Relaxed structures from a DFT study of these cases:
- a 2-atom Ag cluster on bare GaAs(110)
- a single Ag adatom on bare GaAs(110)
- a 3-atom Ag cluster on bare GaAs(110)
- a 4-atom Ag cluster on bare GaAs(110)
- a 5-atom Ag cluster on bare GaAs(110)
- a 6-atom Ag cluster on bare GaAs(110)

They can include metastable forms and reference structures, such as a clean host or a free molecule. Learned potentials proposed many of the starting structures, and made any amorphous part.

A slab (AgAs30Ga30, net moment 1 μB), relaxed in r2SCAN+rVV10 with the first 24 atoms held:
61
Lattice="11.9803 0 0 0 11.2952 0 0 0 27" pbc="T T F"
As 1.997 1.584 2
As 5.99 1.584 2
As 9.984 1.584 2
As 1.997 7.231 2
As 5.99 7.231 2
As 9.984 7.231 2
Ga 0 0.396 2.671
Ga 3.993 0.396 2.671
Ga 7.987 0.396 2.671
Ga 0 6.044 2.671
Ga 3.993 6.044 2.671
Ga 7.987 6.044 2.671
Ga 1.997 2.787 4.159
Ga 5.99 2.787 4.159
Ga 9.984 2.787 4.159
As 0 4.21 4.238
As 3.993 4.21 4.238
As 7.987 4.21 4.238
Ga 1.997 8.434 4.159
Ga 5.99 8.434 4.159
Ga 9.984 8.434 4.159
As 0 9.858 4.238
As 3.993 9.858 4.238
As 7.987 9.858 4.238
Ga 7.987 0.033 6.209
As 1.996 1.449 6.247
As 5.975 1.438 6.233
As 9.998 1.438 6.233
Ga 0.006 5.638 6.239
Ga 3.988 5.638 6.238
Ga 7.987 5.631 6.229
As 1.997 7.081 6.239
As 5.988 7.061 6.217
As 9.986 7.061 6.217
Ga 0.007 11.293 6.237
Ga 3.986 11.293 6.238
As 7.987 4.14 8.192
Ga 6.021 8.463 8.238
Ga 9.954 8.463 8.238
As 4.003 9.867 8.243
As 7.988 9.913 8.189
As 11.971 9.867 8.242
Ga 5.984 2.731 8.344
Ga 9.991 2.731 8.344
Ga 1.997 2.811 8.331
As 4.012 4.228 8.255
As 11.962 4.228 8.255
Ga 1.997 8.46 8.293
Ga 7.988 5.957 9.734
Ga 4.008 0.411 9.823
Ga 11.968 0.411 9.824
Ga 0.035 6.069 9.823
Ga 3.957 6.068 9.824
Ga 7.989 0.165 10.13
As 6.048 7.223 10.407
As 9.925 7.226 10.408
As 1.998 1.587 10.47
As 6.004 1.563 10.5
As 9.973 1.564 10.5
As 1.997 7.303 10.499
Ag 7.977 9.064 11.162

A slab (AgAs30Ga30, net moment 1 μB), relaxed in r2SCAN+rVV10 with the first 24 atoms held:
61
Lattice="11.9803 0 0 0 11.2952 0 0 0 27" pbc="T T F"
As 1.997 1.584 2
As 5.99 1.584 2
As 9.984 1.584 2
As 1.997 7.231 2
As 5.99 7.231 2
As 9.984 7.231 2
Ga 0 0.396 2.671
Ga 3.993 0.396 2.671
Ga 7.987 0.396 2.671
Ga 0 6.044 2.671
Ga 3.993 6.044 2.671
Ga 7.987 6.044 2.671
Ga 1.997 2.787 4.159
Ga 5.99 2.787 4.159
Ga 9.984 2.787 4.159
As 0 4.21 4.238
As 3.993 4.21 4.238
As 7.987 4.21 4.238
Ga 1.997 8.434 4.159
Ga 5.99 8.434 4.159
Ga 9.984 8.434 4.159
As 0 9.858 4.238
As 3.993 9.858 4.238
As 7.987 9.858 4.238
Ga 0 0.027 6.214
As 2.009 1.436 6.232
As 5.99 1.448 6.245
As 9.971 1.437 6.233
Ga 0 5.632 6.229
Ga 3.998 5.639 6.238
Ga 7.981 5.64 6.237
As 1.998 7.065 6.219
As 5.99 7.082 6.238
As 9.982 7.064 6.218
Ga 3.999 11.293 6.237
Ga 7.981 11.293 6.237
As 0.001 4.139 8.19
As 3.974 4.225 8.25
As 8.006 4.225 8.248
Ga 1.965 8.464 8.244
Ga 10.015 8.463 8.24
As 0 9.914 8.198
As 3.983 9.867 8.242
As 7.997 9.866 8.242
Ga 2.004 2.729 8.342
Ga 9.979 2.73 8.344
Ga 5.99 2.812 8.327
Ga 5.99 8.461 8.293
Ga 0.004 5.957 9.73
Ga 3.979 0.412 9.821
Ga 8.001 0.412 9.821
Ga 4.018 6.069 9.815
Ga 7.949 6.065 9.815
Ga 0 0.165 10.137
As 1.937 7.229 10.413
As 10.039 7.215 10.404
As 1.984 1.565 10.5
As 5.99 1.588 10.467
As 9.996 1.566 10.501
As 5.986 7.295 10.493
Ag 11.929 9.071 11.193

A slab (AgAs30Ga30, net moment 1 μB), relaxed in PBEsol with the first 24 atoms held:
61
Lattice="11.9803 0 0 0 11.2952 0 0 0 27" pbc="T T F"
As 1.997 1.584 2
As 5.99 1.584 2
As 9.984 1.584 2
As 1.997 7.231 2
As 5.99 7.231 2
As 9.984 7.231 2
Ga 0 0.396 2.671
Ga 3.993 0.396 2.671
Ga 7.987 0.396 2.671
Ga 0 6.044 2.671
Ga 3.993 6.044 2.671
Ga 7.987 6.044 2.671
Ga 1.997 2.787 4.159
Ga 5.99 2.787 4.159
Ga 9.984 2.787 4.159
As 0 4.21 4.238
As 3.993 4.21 4.238
As 7.987 4.21 4.238
Ga 1.997 8.434 4.159
Ga 5.99 8.434 4.159
Ga 9.984 8.434 4.159
As 0 9.858 4.238
As 3.993 9.858 4.238
As 7.987 9.858 4.238
Ga 0.009 0.002 6.24
Ga 3.985 0.002 6.24
Ga 7.987 0.044 6.208
As 5.973 1.446 6.24
As 10.001 1.446 6.24
Ga 0.006 5.637 6.244
Ga 3.987 5.637 6.244
Ga 7.987 5.631 6.235
As 1.996 7.083 6.243
As 5.987 7.061 6.219
As 9.986 7.062 6.219
As 1.997 1.458 6.254
As 7.987 4.133 8.199
Ga 6.02 8.455 8.245
Ga 9.953 8.456 8.245
As 4.005 9.867 8.244
As 7.987 9.912 8.194
As 11.969 9.867 8.244
Ga 1.996 2.811 8.348
As 4.013 4.232 8.268
As 11.96 4.232 8.268
Ga 1.996 8.459 8.298
Ga 5.98 2.723 8.364
Ga 9.993 2.723 8.364
Ga 7.987 5.968 9.729
Ga 4.005 0.417 9.821
Ga 11.968 0.417 9.821
Ga 0.04 6.094 9.824
Ga 3.952 6.094 9.824
Ga 7.986 0.177 10.121
As 6.056 7.242 10.429
As 9.918 7.243 10.429
As 1.996 1.593 10.492
As 6.001 1.565 10.53
As 9.971 1.564 10.53
As 1.996 7.335 10.522
Ag 7.983 9.05 11.074

A slab (AgAs30Ga30, net moment 1 μB), relaxed in rev-vdW-DF2 with the first 24 atoms held:
61
Lattice="11.9803 0 0 0 11.2952 0 0 0 27" pbc="T T F"
As 1.997 1.584 2
As 5.99 1.584 2
As 9.984 1.584 2
As 1.997 7.231 2
As 5.99 7.231 2
As 9.984 7.231 2
Ga 0 0.396 2.671
Ga 3.993 0.396 2.671
Ga 7.987 0.396 2.671
Ga 0 6.044 2.671
Ga 3.993 6.044 2.671
Ga 7.987 6.044 2.671
Ga 1.997 2.787 4.159
Ga 5.99 2.787 4.159
Ga 9.984 2.787 4.159
As 0 4.21 4.238
As 3.993 4.21 4.238
As 7.987 4.21 4.238
Ga 1.997 8.434 4.159
Ga 5.99 8.434 4.159
Ga 9.984 8.434 4.159
As 0 9.858 4.238
As 3.993 9.858 4.238
As 7.987 9.858 4.238
Ga 7.987 0.015 6.255
As 5.977 1.447 6.277
As 9.996 1.447 6.278
As 1.997 1.458 6.291
Ga 0.004 5.631 6.281
Ga 3.989 5.632 6.28
Ga 7.987 5.627 6.27
As 1.997 7.094 6.284
As 5.989 7.078 6.266
As 9.985 7.079 6.267
Ga 0.006 11.283 6.281
Ga 3.987 11.283 6.281
As 7.987 4.143 8.265
As 4.014 4.23 8.329
As 11.959 4.23 8.329
Ga 6.029 8.45 8.344
Ga 9.945 8.451 8.344
As 4.006 9.876 8.325
As 7.987 9.935 8.287
As 11.968 9.876 8.325
Ga 5.985 2.705 8.442
Ga 9.989 2.705 8.442
Ga 1.997 2.791 8.424
Ga 1.997 8.445 8.39
Ga 7.987 5.947 9.87
Ga 4.008 0.406 9.969
Ga 11.968 0.406 9.968
Ga 0.037 6.059 9.963
Ga 3.953 6.058 9.963
Ga 7.987 0.148 10.283
As 1.998 1.62 10.63
As 6.052 7.249 10.566
As 9.919 7.252 10.568
As 6.009 1.593 10.663
As 9.967 1.592 10.663
As 1.996 7.333 10.656
Ag 7.978 9.07 11.404

A slab (Ag2As30Ga30), relaxed in r2SCAN+rVV10 with the first 24 atoms held:
62
Lattice="11.9803 0 0 0 11.2952 0 0 0 27" pbc="T T F"
As 1.997 1.584 2
As 5.99 1.584 2
As 9.984 1.584 2
As 1.997 7.231 2
As 5.99 7.231 2
As 9.984 7.231 2
Ga 0 0.396 2.671
Ga 3.993 0.396 2.671
Ga 7.987 0.396 2.671
Ga 0 6.044 2.671
Ga 3.993 6.044 2.671
Ga 7.987 6.044 2.671
Ga 1.997 2.787 4.159
Ga 5.99 2.787 4.159
Ga 9.984 2.787 4.159
As 0 4.21 4.238
As 3.993 4.21 4.238
As 7.987 4.21 4.238
Ga 1.997 8.434 4.159
Ga 5.99 8.434 4.159
Ga 9.984 8.434 4.159
As 0 9.858 4.238
As 3.993 9.858 4.238
As 7.987 9.858 4.238
Ga 0.005 0.002 6.236
Ga 3.994 0.008 6.223
Ga 7.984 0.002 6.236
As 1.998 1.44 6.236
As 5.991 1.441 6.236
As 9.984 1.432 6.232
Ga 3.994 5.626 6.241
Ga 7.992 5.64 6.234
Ga 11.976 5.64 6.234
As 1.998 7.062 6.219
As 5.99 7.062 6.219
As 9.984 7.082 6.236
As 0.014 4.191 8.222
As 3.994 4.178 8.246
As 7.973 4.194 8.224
Ga 2.045 8.484 8.225
Ga 5.943 8.484 8.225
As 0.013 9.871 8.242
As 7.975 9.872 8.242
As 3.994 9.958 8.226
Ga 9.984 2.784 8.305
Ga 9.984 8.469 8.282
Ga 2.006 2.719 8.361
Ga 5.982 2.719 8.361
Ga 0.017 0.411 9.835
Ga 7.97 0.411 9.835
Ga 3.993 6.009 9.8
Ga 8.072 6.023 9.773
Ga 11.894 6.019 9.773
Ga 3.993 0.076 10.309
As 1.962 7.176 10.381
As 6.023 7.177 10.382
As 2.011 1.562 10.521
As 5.976 1.561 10.522
As 9.983 1.589 10.463
As 9.984 7.287 10.481
Ag 2.66 9.437 11.407
Ag 5.319 9.434 11.41

A slab (Ag2As30Ga30), relaxed in r2SCAN+rVV10 with the first 24 atoms held:
62
Lattice="11.9803 0 0 0 11.2952 0 0 0 27" pbc="T T F"
As 1.997 1.584 2
As 5.99 1.584 2
As 9.984 1.584 2
As 1.997 7.231 2
As 5.99 7.231 2
As 9.984 7.231 2
Ga 0 0.396 2.671
Ga 3.993 0.396 2.671
Ga 7.987 0.396 2.671
Ga 0 6.044 2.671
Ga 3.993 6.044 2.671
Ga 7.987 6.044 2.671
Ga 1.997 2.787 4.159
Ga 5.99 2.787 4.159
Ga 9.984 2.787 4.159
As 0 4.21 4.238
As 3.993 4.21 4.238
As 7.987 4.21 4.238
Ga 1.997 8.434 4.159
Ga 5.99 8.434 4.159
Ga 9.984 8.434 4.159
As 0 9.858 4.238
As 3.993 9.858 4.238
As 7.987 9.858 4.238
As 1.996 1.416 6.221
As 5.991 1.435 6.236
As 9.985 1.416 6.221
Ga 3.987 5.648 6.236
Ga 7.991 5.649 6.237
Ga 0 5.654 6.224
As 1.996 7.088 6.236
As 5.989 7.077 6.232
As 9.984 7.088 6.235
Ga 0 11.274 6.242
Ga 3.998 11.289 6.234
Ga 7.983 11.289 6.233
Ga 1.948 2.837 8.229
Ga 10.033 2.837 8.23
As 3.982 4.223 8.243
As 8.001 4.225 8.244
As 0 4.314 8.23
As 0.002 9.825 8.246
As 3.979 9.838 8.221
As 8.001 9.839 8.221
Ga 5.992 2.823 8.281
Ga 5.99 8.429 8.304
Ga 1.989 8.365 8.363
Ga 9.992 8.367 8.361
Ga 0.002 0.364 9.799
Ga 4.081 0.373 9.77
Ga 7.901 0.372 9.771
Ga 3.975 6.057 9.836
Ga 8.005 6.059 9.836
Ga 11.976 5.721 10.316
As 2.033 1.529 10.386
As 9.95 1.525 10.385
As 5.991 1.638 10.479
As 1.982 7.206 10.523
As 5.989 7.235 10.463
As 9.998 7.212 10.52
Ag 1.344 3.799 11.402
Ag 10.668 3.774 11.414

A slab (Ag2As30Ga30), relaxed in PBEsol with the first 24 atoms held:
62
Lattice="11.9803 0 0 0 11.2952 0 0 0 27" pbc="T T F"
As 1.997 1.584 2
As 5.99 1.584 2
As 9.984 1.584 2
As 1.997 7.231 2
As 5.99 7.231 2
As 9.984 7.231 2
Ga 0 0.396 2.671
Ga 3.993 0.396 2.671
Ga 7.987 0.396 2.671
Ga 0 6.044 2.671
Ga 3.993 6.044 2.671
Ga 7.987 6.044 2.671
Ga 1.997 2.787 4.159
Ga 5.99 2.787 4.159
Ga 9.984 2.787 4.159
As 0 4.21 4.238
As 3.993 4.21 4.238
As 7.987 4.21 4.238
Ga 1.997 8.434 4.159
Ga 5.99 8.434 4.159
Ga 9.984 8.434 4.159
As 0 9.858 4.238
As 3.993 9.858 4.238
As 7.987 9.858 4.238
Ga 0.003 0.007 6.238
Ga 3.993 0.016 6.219
Ga 7.983 0.007 6.238
As 1.996 1.45 6.243
As 5.991 1.45 6.243
As 9.983 1.439 6.239
Ga 3.993 5.625 6.248
Ga 7.992 5.641 6.239
Ga 11.975 5.641 6.239
As 1.998 7.064 6.223
As 5.989 7.064 6.223
As 9.983 7.085 6.239
As 0.016 4.193 8.234
As 7.971 4.193 8.234
Ga 2.046 8.479 8.237
Ga 5.941 8.479 8.237
As 0.014 9.871 8.242
As 7.973 9.871 8.241
As 3.994 9.964 8.225
Ga 9.984 2.779 8.323
As 3.993 4.178 8.261
Ga 9.984 8.468 8.288
Ga 2.003 2.712 8.382
Ga 5.984 2.713 8.382
Ga 0.016 0.407 9.838
Ga 7.971 0.408 9.838
Ga 3.993 6.034 9.801
Ga 8.083 6.043 9.768
Ga 11.884 6.044 9.768
Ga 3.994 0.091 10.286
As 1.958 7.196 10.407
As 6.029 7.196 10.407
As 9.984 1.592 10.487
As 9.983 7.317 10.502
As 2.009 1.559 10.554
As 5.978 1.56 10.554
Ag 5.316 9.448 11.346
Ag 2.667 9.45 11.344

A slab (Ag2As30Ga30), relaxed in rev-vdW-DF2 with the first 24 atoms held:
62
Lattice="11.9803 0 0 0 11.2952 0 0 0 27" pbc="T T F"
As 1.997 1.584 2
As 5.99 1.584 2
As 9.984 1.584 2
As 1.997 7.231 2
As 5.99 7.231 2
As 9.984 7.231 2
Ga 0 0.396 2.671
Ga 3.993 0.396 2.671
Ga 7.987 0.396 2.671
Ga 0 6.044 2.671
Ga 3.993 6.044 2.671
Ga 7.987 6.044 2.671
Ga 1.997 2.787 4.159
Ga 5.99 2.787 4.159
Ga 9.984 2.787 4.159
As 0 4.21 4.238
As 3.993 4.21 4.238
As 7.987 4.21 4.238
Ga 1.997 8.434 4.159
Ga 5.99 8.434 4.159
Ga 9.984 8.434 4.159
As 0 9.858 4.238
As 3.993 9.858 4.238
As 7.987 9.858 4.238
As 1.998 1.449 6.28
As 5.988 1.449 6.28
As 9.983 1.439 6.275
Ga 3.993 5.621 6.28
Ga 7.993 5.635 6.273
Ga 11.975 5.635 6.273
As 1.997 7.077 6.266
As 5.989 7.077 6.266
As 9.984 7.097 6.282
Ga 0.005 11.286 6.278
Ga 3.993 11.284 6.274
Ga 7.982 11.286 6.278
As 0.014 4.194 8.293
As 3.993 4.183 8.317
As 7.973 4.194 8.293
Ga 2.047 8.466 8.33
Ga 5.94 8.466 8.33
As 0.016 9.882 8.324
As 7.971 9.882 8.324
As 3.993 9.973 8.333
Ga 9.984 2.759 8.399
Ga 9.984 8.457 8.379
Ga 2.005 2.7 8.455
Ga 5.981 2.7 8.455
Ga 3.993 5.997 9.94
Ga 8.09 6.006 9.906
Ga 11.878 6.006 9.906
Ga 0.018 0.402 9.983
Ga 7.969 0.403 9.982
Ga 3.994 0.094 10.445
As 1.954 7.183 10.537
As 6.033 7.183 10.537
As 9.984 1.62 10.625
As 9.984 7.322 10.639
As 2.011 1.604 10.68
As 5.976 1.604 10.68
Ag 2.649 9.454 11.565
Ag 5.334 9.452 11.566

A slab (Ag3As30Ga30, net moment 1 μB), relaxed in r2SCAN+rVV10 with the first 24 atoms held:
63
Lattice="11.9803 0 0 0 11.2952 0 0 0 27" pbc="T T F"
As 1.997 1.584 2
As 5.99 1.584 2
As 9.984 1.584 2
As 1.997 7.231 2
As 5.99 7.231 2
As 9.984 7.231 2
Ga 0 0.396 2.671
Ga 3.993 0.396 2.671
Ga 7.987 0.396 2.671
Ga 0 6.044 2.671
Ga 3.993 6.044 2.671
Ga 7.987 6.044 2.671
Ga 1.997 2.787 4.159
Ga 5.99 2.787 4.159
Ga 9.984 2.787 4.159
As 0 4.21 4.238
As 3.993 4.21 4.238
As 7.987 4.21 4.238
Ga 1.997 8.434 4.159
Ga 5.99 8.434 4.159
Ga 9.984 8.434 4.159
As 0 9.858 4.238
As 3.993 9.858 4.238
As 7.987 9.858 4.238
As 1.998 1.414 6.228
As 5.991 1.409 6.222
As 9.984 1.414 6.228
Ga 0.001 5.652 6.245
Ga 3.98 5.669 6.21
Ga 8.002 5.669 6.21
As 1.989 7.103 6.245
As 5.991 7.074 6.222
As 9.993 7.102 6.245
Ga 0.001 11.279 6.243
Ga 3.997 11.268 6.248
Ga 7.986 11.267 6.248
Ga 2.033 2.853 8.222
Ga 5.99 2.885 8.186
Ga 9.949 2.853 8.223
As 3.994 4.307 8.2
As 7.987 4.308 8.2
As 0.001 4.233 8.258
As 4.023 9.809 8.252
As 7.957 9.808 8.252
As -0.001 9.851 8.256
Ga 5.99 8.287 8.368
Ga 2.008 8.391 8.377
Ga 9.973 8.388 8.378
Ga -0.001 0.382 9.824
Ga 4.003 0.376 9.775
Ga 7.976 0.377 9.774
Ga 0 6.063 9.87
Ga 3.971 5.764 10.226
Ga 8.005 5.769 10.22
As 2.022 1.588 10.407
As 9.957 1.587 10.408
As 5.99 1.651 10.39
As 2.008 7.21 10.525
As 9.972 7.208 10.527
As 5.989 7.17 10.565
Ag 5.985 4.285 11.283
Ag 3.334 3.588 11.441
Ag 8.639 3.591 11.433

A slab (Ag3As30Ga30, net moment 1 μB), relaxed in r2SCAN+rVV10 with the first 24 atoms held:
63
Lattice="11.9803 0 0 0 11.2952 0 0 0 27" pbc="T T F"
As 1.997 1.584 2
As 5.99 1.584 2
As 9.984 1.584 2
As 1.997 7.231 2
As 5.99 7.231 2
As 9.984 7.231 2
Ga 0 0.396 2.671
Ga 3.993 0.396 2.671
Ga 7.987 0.396 2.671
Ga 0 6.044 2.671
Ga 3.993 6.044 2.671
Ga 7.987 6.044 2.671
Ga 1.997 2.787 4.159
Ga 5.99 2.787 4.159
Ga 9.984 2.787 4.159
As 0 4.21 4.238
As 3.993 4.21 4.238
As 7.987 4.21 4.238
Ga 1.997 8.434 4.159
Ga 5.99 8.434 4.159
Ga 9.984 8.434 4.159
As 0 9.858 4.238
As 3.993 9.858 4.238
As 7.987 9.858 4.238
Ga 0.017 0.007 6.224
As 2.007 1.438 6.236
As 5.979 1.427 6.23
As 9.985 1.411 6.213
Ga 0.003 5.644 6.243
Ga 3.987 5.638 6.24
Ga 7.975 5.652 6.234
As 1.994 7.086 6.244
As 5.976 7.074 6.231
As 9.982 7.077 6.233
Ga 3.993 11.279 6.243
Ga 7.972 11.292 6.225
Ga 9.955 2.802 8.237
As 4.005 4.219 8.248
As 7.985 4.24 8.213
As 11.974 4.208 8.246
As 7.943 9.823 8.2
As 0.009 9.886 8.231
Ga 2.004 2.805 8.298
Ga 6.014 2.803 8.283
Ga 5.98 8.349 8.348
Ga 2.005 8.441 8.323
Ga 9.976 8.482 8.263
As 4.013 9.856 8.252
Ga 7.908 0.339 9.757
Ga 0.069 0.408 9.817
Ga 3.998 0.41 9.808
Ga 0.042 6.046 9.818
Ga 4.037 6.046 9.839
Ga 8.002 5.726 10.153
As 9.933 1.5 10.366
As 10.005 7.238 10.369
As 2.02 1.632 10.492
As 6.005 1.613 10.471
As 2.026 7.232 10.48
As 6.045 7.178 10.505
Ag 8.85 3.541 11.54
Ag 9.317 5.996 12.526
Ag 9.199 3.998 14.202

A slab (Ag3As30Ga30, net moment 1 μB), relaxed in PBEsol with the first 24 atoms held:
63
Lattice="11.9803 0 0 0 11.2952 0 0 0 27" pbc="T T F"
As 1.997 1.584 2
As 5.99 1.584 2
As 9.984 1.584 2
As 1.997 7.231 2
As 5.99 7.231 2
As 9.984 7.231 2
Ga 0 0.396 2.671
Ga 3.993 0.396 2.671
Ga 7.987 0.396 2.671
Ga 0 6.044 2.671
Ga 3.993 6.044 2.671
Ga 7.987 6.044 2.671
Ga 1.997 2.787 4.159
Ga 5.99 2.787 4.159
Ga 9.984 2.787 4.159
As 0 4.21 4.238
As 3.993 4.21 4.238
As 7.987 4.21 4.238
Ga 1.997 8.434 4.159
Ga 5.99 8.434 4.159
Ga 9.984 8.434 4.159
As 0 9.858 4.238
As 3.993 9.858 4.238
As 7.987 9.858 4.238
As 1.997 1.417 6.232
As 5.99 1.413 6.226
As 9.983 1.417 6.231
Ga 0 5.657 6.247
Ga 3.976 5.677 6.207
Ga 8.004 5.677 6.207
As 5.99 7.081 6.229
Ga 0 11.281 6.247
As 1.985 7.114 6.253
As 9.995 7.114 6.253
Ga 3.995 11.269 6.253
Ga 7.985 11.269 6.253
Ga 2.033 2.85 8.234
Ga 9.948 2.85 8.233
Ga 5.99 2.888 8.196
As 3.992 4.314 8.201
As 7.988 4.314 8.201
As 0 4.234 8.258
As 4.027 9.81 8.263
As 7.953 9.809 8.263
As 0 9.856 8.269
Ga 5.99 8.28 8.387
Ga 2.007 8.389 8.398
Ga 9.973 8.389 8.398
Ga 0 0.409 9.83
Ga 4.009 0.404 9.771
Ga 7.972 0.403 9.77
Ga 0 6.065 9.868
Ga 3.969 5.772 10.215
Ga 8.01 5.774 10.212
As 2.03 1.612 10.433
As 9.95 1.612 10.432
As 5.991 1.696 10.418
As 2.008 7.211 10.555
As 5.99 7.164 10.596
As 9.972 7.211 10.554
Ag 5.988 4.298 11.237
Ag 3.373 3.576 11.387
Ag 8.603 3.576 11.383

A slab (Ag3As30Ga30, net moment 1 μB), relaxed in rev-vdW-DF2 with the first 24 atoms held:
63
Lattice="11.9803 0 0 0 11.2952 0 0 0 27" pbc="T T F"
As 1.997 1.584 2
As 5.99 1.584 2
As 9.984 1.584 2
As 1.997 7.231 2
As 5.99 7.231 2
As 9.984 7.231 2
Ga 0 0.396 2.671
Ga 3.993 0.396 2.671
Ga 7.987 0.396 2.671
Ga 0 6.044 2.671
Ga 3.993 6.044 2.671
Ga 7.987 6.044 2.671
Ga 1.997 2.787 4.159
Ga 5.99 2.787 4.159
Ga 9.984 2.787 4.159
As 0 4.21 4.238
As 3.993 4.21 4.238
As 7.987 4.21 4.238
Ga 1.997 8.434 4.159
Ga 5.99 8.434 4.159
Ga 9.984 8.434 4.159
As 0 9.858 4.238
As 3.993 9.858 4.238
As 7.987 9.858 4.238
As 1.998 1.432 6.276
As 5.99 1.428 6.269
As 9.982 1.432 6.276
Ga 0 5.64 6.288
Ga 3.979 5.649 6.26
Ga 8.002 5.649 6.26
As 1.989 7.109 6.287
As 5.99 7.079 6.265
As 9.991 7.109 6.287
Ga 0 11.28 6.279
Ga 3.996 11.266 6.286
Ga 7.985 11.266 6.286
Ga 2.035 2.838 8.329
Ga 9.946 2.838 8.329
Ga 5.99 2.87 8.297
As 0 4.244 8.344
As 3.995 4.323 8.307
As 7.985 4.323 8.307
As 4.025 9.812 8.319
As 7.955 9.811 8.319
As 0 9.851 8.315
Ga 5.99 8.267 8.458
Ga 2.007 8.374 8.465
Ga 9.973 8.374 8.465
Ga 3.996 0.362 9.913
Ga 7.985 0.361 9.913
Ga 0 0.354 9.963
Ga 0 6.064 10.012
Ga 3.966 5.781 10.361
Ga 8.013 5.784 10.358
As 5.991 1.657 10.546
As 2.018 1.604 10.568
As 9.963 1.604 10.568
As 5.99 7.211 10.719
As 2.009 7.258 10.68
As 9.972 7.257 10.68
Ag 5.988 4.294 11.438
Ag 3.321 3.613 11.618
Ag 8.656 3.613 11.614

A slab (Ag3As30Ga30, net moment 1 μB), relaxed in PBEsol with the first 24 atoms held:
63
Lattice="11.9803 0 0 0 11.2952 0 0 0 27" pbc="T T F"
As 1.997 1.584 2
As 5.99 1.584 2
As 9.984 1.584 2
As 1.997 7.231 2
As 5.99 7.231 2
As 9.984 7.231 2
Ga 0 0.396 2.671
Ga 3.993 0.396 2.671
Ga 7.987 0.396 2.671
Ga 0 6.044 2.671
Ga 3.993 6.044 2.671
Ga 7.987 6.044 2.671
Ga 1.997 2.787 4.159
Ga 5.99 2.787 4.159
Ga 9.984 2.787 4.159
As 0 4.21 4.238
As 3.993 4.21 4.238
As 7.987 4.21 4.238
Ga 1.997 8.434 4.159
Ga 5.99 8.434 4.159
Ga 9.984 8.434 4.159
As 0 9.858 4.238
As 3.993 9.858 4.238
As 7.987 9.858 4.238
Ga 0.021 0.008 6.229
As 2.013 1.442 6.239
As 5.984 1.431 6.232
As 9.99 1.414 6.214
Ga 0.009 5.647 6.245
Ga 3.987 5.644 6.241
Ga 7.977 5.656 6.234
As 5.978 7.081 6.236
As 9.988 7.081 6.24
Ga 3.997 11.279 6.247
Ga 7.976 11.294 6.227
As 1.997 7.098 6.251
Ga 9.959 2.796 8.248
As 4.009 4.22 8.247
As 7.989 4.236 8.215
As 11.978 4.207 8.246
As 7.936 9.816 8.203
Ga 2.008 2.802 8.306
Ga 6.016 2.798 8.289
Ga 2.003 8.447 8.339
Ga 9.975 8.48 8.276
As 0.003 9.899 8.251
As 4.015 9.862 8.264
Ga 5.972 8.341 8.362
Ga 7.902 0.351 9.745
Ga 0.071 0.441 9.828
Ga 4.004 0.436 9.81
Ga 0.048 6.053 9.815
Ga 4.035 6.058 9.832
Ga 7.997 5.736 10.135
As 9.914 1.523 10.389
As 10.008 7.24 10.401
As 6.018 1.645 10.492
As 2.028 1.663 10.516
As 2.029 7.247 10.497
As 6.045 7.183 10.529
Ag 8.791 3.528 11.507
Ag 9.297 5.965 12.485
Ag 9.102 3.995 14.166

A slab (Ag3As30Ga30, net moment 1 μB), relaxed in rev-vdW-DF2 with the first 24 atoms held:
63
Lattice="11.9803 0 0 0 11.2952 0 0 0 27" pbc="T T F"
As 1.997 1.584 2
As 5.99 1.584 2
As 9.984 1.584 2
As 1.997 7.231 2
As 5.99 7.231 2
As 9.984 7.231 2
Ga 0 0.396 2.671
Ga 3.993 0.396 2.671
Ga 7.987 0.396 2.671
Ga 0 6.044 2.671
Ga 3.993 6.044 2.671
Ga 7.987 6.044 2.671
Ga 1.997 2.787 4.159
Ga 5.99 2.787 4.159
Ga 9.984 2.787 4.159
As 0 4.21 4.238
As 3.993 4.21 4.238
As 7.987 4.21 4.238
Ga 1.997 8.434 4.159
Ga 5.99 8.434 4.159
Ga 9.984 8.434 4.159
As 0 9.858 4.238
As 3.993 9.858 4.238
As 7.987 9.858 4.238
Ga 0.021 0 6.265
As 5.982 1.444 6.276
As 9.989 1.425 6.257
As 2.013 1.453 6.283
Ga 0.009 5.632 6.287
Ga 3.989 5.628 6.282
Ga 7.975 5.636 6.278
As 1.998 7.099 6.289
As 5.979 7.085 6.276
As 9.986 7.081 6.273
Ga 3.996 11.27 6.286
Ga 7.974 11.288 6.262
Ga 9.956 2.783 8.337
As 4.01 4.228 8.329
As 11.975 4.219 8.33
As 7.991 4.253 8.31
Ga 9.972 8.467 8.345
As 7.934 9.826 8.27
As 0.009 9.895 8.312
As 4.015 9.863 8.332
Ga 2.006 2.791 8.398
Ga 6.021 2.787 8.382
Ga 5.975 8.325 8.445
Ga 2.006 8.424 8.421
Ga 7.901 0.323 9.893
Ga 0.079 0.398 9.969
Ga 3.999 0.405 9.954
Ga 0.041 6.046 9.966
Ga 4.037 6.04 9.986
Ga 8.009 5.733 10.288
As 9.925 1.516 10.516
As 10.009 7.291 10.537
As 6.011 1.645 10.631
As 2.029 7.268 10.641
As 2.024 1.67 10.655
As 6.051 7.211 10.666
Ag 8.829 3.547 11.719
Ag 9.307 6.032 12.701
Ag 9.068 4.05 14.427
